Relaxed point defects in Y6GaSSe4 (C2/m)

Each is one defect in a periodic cell, named by the atoms that it adds and removes. Nearby atoms may have rearranged, and its site needn't be the most stable one. Unless it was free, the lattice is the bulk crystal's, which may come from another functional.

One Ga vacancy (Ga3S4Se16Y24), relaxed in r2SCAN+rVV10:
47
Lattice="5.8578 6.1193 -6.6126 5.8578 -6.1193 -6.6126 -25.7627 0 13.2501" pbc="T T T"
Y 9.337 0 -11.537
S 7.025 0 -9.911
Y 4.695 0 -8.224
Se 5.858 -2.118 -6.613
Ga 2.356 0 -6.61
Se 5.858 2.118 -6.613
Y 0.033 0 -4.95
Y 3.493 -1.936 -4.944
Y 3.493 1.936 -4.944
Se -2.315 -4.005 -3.273
Se 1.166 -2.078 -3.282
S -2.344 0 -3.298
Se 1.166 2.078 -3.282
Se -2.315 4.005 -3.273
Y -4.677 -4.177 -1.624
Y -8.222 -1.944 -1.629
Y -1.153 -1.89 -1.634
Y -4.718 0 -1.645
Y -8.222 1.944 -1.629
Y -1.153 1.89 -1.634
Y -4.677 4.177 -1.624
Se -7.024 -4.059 0.012
Se -10.555 -2.049 0.031
Se -3.492 -2.049 -0.006
Ga -7.024 0 0.012
Se -10.555 2.049 0.031
Se -3.492 2.049 -0.006
Se -7.024 4.059 0.012
Y -9.37 -4.177 1.649
Y -9.37 4.177 1.649
Y -12.895 -1.89 1.659
Y -5.825 -1.944 1.654
Y -9.33 0 1.67
Y -12.895 1.89 1.659
Y -5.825 1.944 1.654
Se -11.732 -4.005 3.298
Se -15.213 -2.078 3.307
S -11.703 0 3.323
Se -15.213 2.078 3.307
Se -11.732 4.005 3.298
Y -17.541 -1.936 4.969
Y -14.08 0 4.975
Y -17.541 1.936 4.969
Ga -16.404 0 6.635
Y -18.742 0 8.249
S -21.072 0 9.936
Y -23.384 0 11.562
